Relaxed structures from a DFT study of an adlayer of atomic I on Si-terminated NbSi2(10-12)

They can include metastable forms and reference structures, such as a clean host or a free molecule. Learned potentials proposed many of the starting structures, and made any amorphous part.

A slab (I12Nb27Si60), relaxed in rev-vdW-DF2 with the first 45 atoms held:
99
Lattice="14.3393 0 0 -4.658 10.7008 0 0 0 25" pbc="T T F"
Si 10.837 1.617 6
Si 6.56 2.243 6.037
Si -0.275 5.184 6
Si 9.787 5.81 6.037
Si 2.952 8.751 6
Si -1.325 9.377 6.037
Si 13.782 0.504 6.487
Si 2.67 4.071 6.487
Si 5.897 7.638 6.487
Nb 8.364 0.541 6.881
Si 4.105 1.081 6.863
Nb 11.592 4.108 6.881
Si 7.332 4.648 6.863
Nb 0.479 7.674 6.881
Si 10.559 8.215 6.863
Nb 0.284 2.986 7.313
Nb 3.511 6.553 7.313
Nb 6.738 10.12 7.313
Nb 1.702 0.082 7.744
Nb 4.929 3.648 7.744
Nb 8.156 7.215 7.744
Si 9.119 3.031 7.763
Si -1.993 6.598 7.763
Si 1.234 10.165 7.763
Si 12.238 1.901 8.138
Si 1.126 5.468 8.138
Si 4.353 9.035 8.138
Si 6.803 2.023 8.588
Si 2.526 2.649 8.626
Si 10.03 5.59 8.588
Si 5.753 6.216 8.626
Si -1.082 9.157 8.588
Si 8.981 9.783 8.626
Si 9.748 0.911 9.076
Si -1.364 4.478 9.076
Si 1.863 8.045 9.076
Nb 4.331 0.947 9.47
Si 0.071 1.487 9.451
Nb 7.558 4.514 9.47
Si 3.298 5.054 9.451
Nb 10.785 8.081 9.47
Si 6.525 8.621 9.451
Nb 10.589 3.393 9.901
Nb -0.523 6.96 9.901
Nb 2.704 10.526 9.901
Nb 12.002 0.49 10.274
Si 5.094 3.448 10.309
Si 8.326 7.001 10.322
Nb 4.123 7.631 10.304
Si -2.827 10.575 10.342
Nb 0.89 4.085 10.354
Si 8.225 2.294 10.71
Si 11.393 5.862 10.69
Si 0.333 9.406 10.693
Si 5.964 5.982 11.111
Si 1.765 6.658 11.109
Si 2.605 2.385 11.237
Si 12.853 3.082 11.229
Si 4.958 10.2 11.155
Si 9.164 9.573 11.278
Si 5.786 1.271 11.699
Si -2.143 8.468 11.699
Si 8.968 4.856 11.752
Nb 0.228 1.35 12.037
Si -0.849 5.465 12.047
Nb 6.728 8.496 11.98
Nb 3.628 5.012 12.083
Si 2.574 9.016 12.068
Si 10.383 1.864 12.202
Nb 3.377 0.172 12.388
Nb 6.575 3.758 12.386
Nb 9.809 7.354 12.432
Nb 0.143 7.896 12.834
Si 12.212 0.127 12.873
Nb 8.014 0.802 12.86
Nb 11.182 4.432 12.891
Si 4.388 7.604 12.921
Si 4.238 2.647 12.958
Si 1.251 4.919 12.983
Si 7.426 6.235 13.056
Si -3.658 9.848 13.328
Si 1.049 10.206 13.464
Si -2.3 6.822 13.594
Si 12.423 2.315 13.722
Si 8.805 3.173 13.771
Si 5.247 9.877 13.776
Si 2.311 6.899 13.953
I 0.593 2.936 14.581
I 5.244 4.962 14.62
I 3.637 1.369 15.108
I 8.685 7.109 15.09
I 7.033 0.105 15.55
I -0.903 8.032 15.479
I 11.671 4.918 15.676
I -4.04 10.112 15.895
I 11.74 1.43 16.03
I 5.474 8.863 16.155
I 8.311 3.54 16.309
I 2.403 6.285 16.427

A slab (I12Nb27Si60), relaxed in rev-vdW-DF2 with the first 45 atoms held:
99
Lattice="14.3393 0 0 -4.658 10.7008 0 0 0 25" pbc="T T F"
Si 10.837 1.617 6
Si 6.56 2.243 6.037
Si -0.275 5.184 6
Si 9.787 5.81 6.037
Si 2.952 8.751 6
Si -1.325 9.377 6.037
Si 13.782 0.504 6.487
Si 2.67 4.071 6.487
Si 5.897 7.638 6.487
Nb 8.364 0.541 6.881
Si 4.105 1.081 6.863
Nb 11.592 4.108 6.881
Si 7.332 4.648 6.863
Nb 0.479 7.674 6.881
Si 10.559 8.215 6.863
Nb 0.284 2.986 7.313
Nb 3.511 6.553 7.313
Nb 6.738 10.12 7.313
Nb 1.702 0.082 7.744
Nb 4.929 3.648 7.744
Nb 8.156 7.215 7.744
Si 9.119 3.031 7.763
Si -1.993 6.598 7.763
Si 1.234 10.165 7.763
Si 12.238 1.901 8.138
Si 1.126 5.468 8.138
Si 4.353 9.035 8.138
Si 6.803 2.023 8.588
Si 2.526 2.649 8.626
Si 10.03 5.59 8.588
Si 5.753 6.216 8.626
Si -1.082 9.157 8.588
Si 8.981 9.783 8.626
Si 9.748 0.911 9.076
Si -1.364 4.478 9.076
Si 1.863 8.045 9.076
Nb 4.331 0.947 9.47
Si 0.071 1.487 9.451
Nb 7.558 4.514 9.47
Si 3.298 5.054 9.451
Nb 10.785 8.081 9.47
Si 6.525 8.621 9.451
Nb 10.589 3.393 9.901
Nb -0.523 6.96 9.901
Nb 2.704 10.526 9.901
Nb 12.01 0.505 10.292
Nb 0.879 4.064 10.268
Si 8.302 6.977 10.327
Si -2.779 10.589 10.303
Si 5.098 3.466 10.362
Nb 4.13 7.647 10.356
Si 8.238 2.289 10.738
Si 11.431 5.843 10.695
Si 0.29 9.429 10.684
Si 12.835 3.076 11.138
Si 4.993 10.257 11.112
Si 2.703 2.433 11.19
Si 1.742 6.647 11.229
Si 9.17 9.549 11.181
Si 5.899 5.992 11.365
Si -2.138 8.495 11.706
Si 5.765 1.337 11.756
Si 8.944 4.879 11.822
Nb 0.281 1.398 11.962
Nb 3.453 4.916 12.038
Nb 6.827 8.558 11.954
Si 2.398 8.993 12.026
Si 10.454 1.901 12.18
Si -0.687 5.396 12.164
Nb 3.361 0.25 12.409
Nb 9.843 7.358 12.353
Nb 6.63 3.72 12.486
Si 12.33 0.351 12.873
Nb 8.077 0.721 12.865
Si 1.088 3.723 12.883
Nb 11.238 4.41 12.86
Nb 0.053 7.977 12.914
Si 4.515 8.518 12.963
Si -3.64 9.915 13.027
Si 4.173 2.745 13.192
Si 7.515 6.338 13.273
Si -2.195 6.735 13.529
Si 0.973 10.291 13.507
Si 13.028 2.649 13.719
Si 8.973 3.083 13.759
Si 1.395 5.907 13.799
Si 5.652 10.369 13.977
I 3.984 6.527 14.552
I 2.794 1.133 15.1
I 9.891 8.724 15.053
I 5.711 3.443 15.219
I 7.032 0.087 15.518
I 11.586 5.314 15.621
I -0.378 8.283 15.727
I 7.583 6.278 15.842
I 13.293 1.819 16.105
I 1.228 4.833 16.151
I 9.286 2.776 16.312
I 5.917 9.689 16.375

A slab (I13Nb27Si60), relaxed in rev-vdW-DF2 with the first 45 atoms held:
100
Lattice="14.3393 0 0 -4.658 10.7008 0 0 0 25" pbc="T T F"
Si 10.837 1.617 6
Si 6.56 2.243 6.037
Si -0.275 5.184 6
Si 9.787 5.81 6.037
Si 2.952 8.751 6
Si -1.325 9.377 6.037
Si 13.782 0.504 6.487
Si 2.67 4.071 6.487
Si 5.897 7.638 6.487
Nb 8.364 0.541 6.881
Si 4.105 1.081 6.863
Nb 11.592 4.108 6.881
Si 7.332 4.648 6.863
Nb 0.479 7.674 6.881
Si 10.559 8.215 6.863
Nb 0.284 2.986 7.313
Nb 3.511 6.553 7.313
Nb 6.738 10.12 7.313
Nb 1.702 0.082 7.744
Nb 4.929 3.648 7.744
Nb 8.156 7.215 7.744
Si 9.119 3.031 7.763
Si -1.993 6.598 7.763
Si 1.234 10.165 7.763
Si 12.238 1.901 8.138
Si 1.126 5.468 8.138
Si 4.353 9.035 8.138
Si 6.803 2.023 8.588
Si 2.526 2.649 8.626
Si 10.03 5.59 8.588
Si 5.753 6.216 8.626
Si -1.082 9.157 8.588
Si 8.981 9.783 8.626
Si 9.748 0.911 9.076
Si -1.364 4.478 9.076
Si 1.863 8.045 9.076
Nb 4.331 0.947 9.47
Si 0.071 1.487 9.451
Nb 7.558 4.514 9.47
Si 3.298 5.054 9.451
Nb 10.785 8.081 9.47
Si 6.525 8.621 9.451
Nb 10.589 3.393 9.901
Nb -0.523 6.96 9.901
Nb 2.704 10.526 9.901
Nb 11.992 0.502 10.309
Si 5.084 3.437 10.298
Si 8.319 6.987 10.305
Nb 4.115 7.636 10.316
Si -2.778 10.516 10.341
Nb 0.884 4.061 10.358
Si 8.206 2.295 10.681
Si 0.33 9.389 10.731
Si 11.4 5.892 10.785
Si 9.198 9.591 11.073
Si 2.634 2.354 11.187
Si 5.973 6.028 11.219
Si 1.742 6.648 11.191
Si 4.999 10.272 11.17
Si 12.843 3.108 11.273
Si 5.79 1.306 11.595
Si 8.962 4.88 11.717
Si -2.131 8.328 11.791
Nb 0.281 1.301 12.038
Nb 6.785 8.511 12.007
Si 10.278 1.952 12.112
Nb 3.617 4.945 12.052
Si -0.793 5.456 12.118
Si 2.562 9.052 12.185
Nb 3.397 0.115 12.446
Nb 6.565 3.758 12.361
Nb 9.672 7.432 12.424
Nb 7.962 0.876 12.868
Si 1.277 4.422 12.942
Si 4.336 7.339 12.912
Si 4.193 2.459 12.998
Nb 11.162 4.421 12.954
Nb 0.208 7.998 12.978
Si 12.315 1.506 13.098
Si -3.606 9.739 13.149
Si 7.353 6.229 13.26
Si 4.897 9.538 13.459
Si 1.064 10.501 13.65
Si 8.767 3.275 13.746
Si 8.38 9.831 13.703
Si 2.201 6.52 13.911
Si -1.378 6.392 14.301
I 1.055 2.533 14.6
I 5.024 4 14.728
I 10.326 6.428 14.925
I -2.19 10.127 15.227
I 11.854 2.793 15.303
I 9.076 0.096 15.561
I 6.543 6.91 15.65
I 1.032 9.007 15.725
I 8.344 3.574 16.321
I 8.48 10.073 16.253
I 2.757 5.954 16.363
I -0.918 5.725 16.718
I 4.427 1.86 17.301

A slab (I13Nb27Si60), relaxed in rev-vdW-DF2 with the first 45 atoms held:
100
Lattice="14.3393 0 0 -4.658 10.7008 0 0 0 25" pbc="T T F"
Si 10.837 1.617 6
Si 6.56 2.243 6.037
Si -0.275 5.184 6
Si 9.787 5.81 6.037
Si 2.952 8.751 6
Si -1.325 9.377 6.037
Si 13.782 0.504 6.487
Si 2.67 4.071 6.487
Si 5.897 7.638 6.487
Nb 8.364 0.541 6.881
Si 4.105 1.081 6.863
Nb 11.592 4.108 6.881
Si 7.332 4.648 6.863
Nb 0.479 7.674 6.881
Si 10.559 8.215 6.863
Nb 0.284 2.986 7.313
Nb 3.511 6.553 7.313
Nb 6.738 10.12 7.313
Nb 1.702 0.082 7.744
Nb 4.929 3.648 7.744
Nb 8.156 7.215 7.744
Si 9.119 3.031 7.763
Si -1.993 6.598 7.763
Si 1.234 10.165 7.763
Si 12.238 1.901 8.138
Si 1.126 5.468 8.138
Si 4.353 9.035 8.138
Si 6.803 2.023 8.588
Si 2.526 2.649 8.626
Si 10.03 5.59 8.588
Si 5.753 6.216 8.626
Si -1.082 9.157 8.588
Si 8.981 9.783 8.626
Si 9.748 0.911 9.076
Si -1.364 4.478 9.076
Si 1.863 8.045 9.076
Nb 4.331 0.947 9.47
Si 0.071 1.487 9.451
Nb 7.558 4.514 9.47
Si 3.298 5.054 9.451
Nb 10.785 8.081 9.47
Si 6.525 8.621 9.451
Nb 10.589 3.393 9.901
Nb -0.523 6.96 9.901
Nb 2.704 10.526 9.901
Nb 11.994 0.498 10.336
Si 5.084 3.448 10.305
Si 8.316 7.003 10.325
Nb 4.103 7.625 10.344
Si -2.776 10.536 10.344
Nb 0.878 4.039 10.36
Si 8.201 2.296 10.676
Si 11.454 5.855 10.734
Si 0.291 9.404 10.73
Si 1.69 6.54 11.108
Si 9.161 9.53 11.122
Si 2.658 2.332 11.172
Si 5.947 6.051 11.211
Si 4.99 10.243 11.206
Si 12.831 3.075 11.253
Si 5.758 1.289 11.597
Si 9.011 4.823 11.606
Si -2.073 8.413 11.715
Nb 3.568 4.936 12.03
Nb 0.281 1.28 12.061
Si 10.279 1.914 12.115
Si -0.73 5.441 12.139
Nb 6.821 8.519 12.109
Si 2.248 9.44 12.204
Nb 6.567 3.773 12.382
Nb 9.872 7.325 12.393
Nb 3.397 0.144 12.532
Nb 7.915 0.958 12.882
Si 1.252 4.129 12.91
Nb 0.236 7.959 12.921
Si 4.211 2.53 13.004
Nb 11.136 4.497 12.977
Si 3.172 7.388 12.954
Si 7.551 6.15 13.082
Si -3.694 9.706 13.141
Si 12.316 1.716 13.206
Si 4.575 9.296 13.359
Si 8.301 10.088 13.689
Si 8.759 3.304 13.797
Si -1.876 6.745 13.846
Si 1.526 6.077 14.149
Si 5.629 0.462 14.193
I 1.219 2.283 14.638
I 4.924 4.376 14.611
I 9.63 6.15 14.938
I 6.297 7.439 15.045
I -2.174 9.877 15.187
I 9.232 0.188 15.373
I 12.087 3.165 15.366
I 1.201 8.931 15.568
I 8.5 10.227 16.27
I 8.278 3.408 16.446
I 2.184 5.544 16.545
I -1.642 6.487 16.529
I 4.886 1.514 16.698

A slab (I13Nb27Si60), relaxed in rev-vdW-DF2 with the first 45 atoms held:
100
Lattice="14.3393 0 0 -4.658 10.7008 0 0 0 25" pbc="T T F"
Si 10.837 1.617 6
Si 6.56 2.243 6.037
Si -0.275 5.184 6
Si 9.787 5.81 6.037
Si 2.952 8.751 6
Si -1.325 9.377 6.037
Si 13.782 0.504 6.487
Si 2.67 4.071 6.487
Si 5.897 7.638 6.487
Nb 8.364 0.541 6.881
Si 4.105 1.081 6.863
Nb 11.592 4.108 6.881
Si 7.332 4.648 6.863
Nb 0.479 7.674 6.881
Si 10.559 8.215 6.863
Nb 0.284 2.986 7.313
Nb 3.511 6.553 7.313
Nb 6.738 10.12 7.313
Nb 1.702 0.082 7.744
Nb 4.929 3.648 7.744
Nb 8.156 7.215 7.744
Si 9.119 3.031 7.763
Si -1.993 6.598 7.763
Si 1.234 10.165 7.763
Si 12.238 1.901 8.138
Si 1.126 5.468 8.138
Si 4.353 9.035 8.138
Si 6.803 2.023 8.588
Si 2.526 2.649 8.626
Si 10.03 5.59 8.588
Si 5.753 6.216 8.626
Si -1.082 9.157 8.588
Si 8.981 9.783 8.626
Si 9.748 0.911 9.076
Si -1.364 4.478 9.076
Si 1.863 8.045 9.076
Nb 4.331 0.947 9.47
Si 0.071 1.487 9.451
Nb 7.558 4.514 9.47
Si 3.298 5.054 9.451
Nb 10.785 8.081 9.47
Si 6.525 8.621 9.451
Nb 10.589 3.393 9.901
Nb -0.523 6.96 9.901
Nb 2.704 10.526 9.901
Nb 11.992 0.495 10.309
Si 5.098 3.424 10.305
Si 8.326 6.992 10.317
Nb 4.106 7.641 10.322
Si -2.78 10.568 10.334
Nb 0.888 4.05 10.357
Si 8.188 2.297 10.693
Si 11.4 5.839 10.694
Si 0.335 9.402 10.835
Si 9.191 9.564 11.098
Si 2.631 2.341 11.196
Si 12.84 3.079 11.248
Si 5.976 6.042 11.208
Si 1.733 6.647 11.201
Si 4.997 10.267 11.165
Si 5.766 1.224 11.605
Si 8.93 4.872 11.668
Si -2.061 8.469 11.672
Nb 3.624 4.959 12.034
Nb 6.791 8.538 12.017
Nb 0.269 1.29 12.056
Si 10.251 1.91 12.102
Si -0.741 5.389 12.06
Si 2.527 9.086 12.153
Nb 6.569 3.772 12.391
Nb 9.785 7.374 12.426
Nb 3.393 0.147 12.551
Nb 7.91 0.893 12.885
Nb 11.078 4.442 12.924
Si 4.324 7.371 12.906
Si 4.21 2.532 12.968
Si 1.286 4.515 12.965
Nb 0.208 7.851 13.049
Si 12.293 1.684 13.178
Si 7.384 6.268 13.248
Si -3.683 9.739 13.157
Si -2.162 6.712 13.418
Si 4.895 9.569 13.445
Si 8.293 10.02 13.668
Si 8.744 3.27 13.777
Si 2.271 6.521 13.916
Si 5.611 0.657 14.199
I 1.107 2.54 14.569
I 4.943 4.266 14.63
I 9.783 6.19 15.013
I -2.2 10.062 15.236
I 11.976 3.125 15.378
I 9.258 0.241 15.499
I 1.346 9.16 15.497
I -0.922 6.586 15.635
I 6.38 7.069 15.655
I 8.45 10.182 16.235
I 8.269 3.447 16.428
I 2.568 5.932 16.453
I 4.915 1.572 16.769
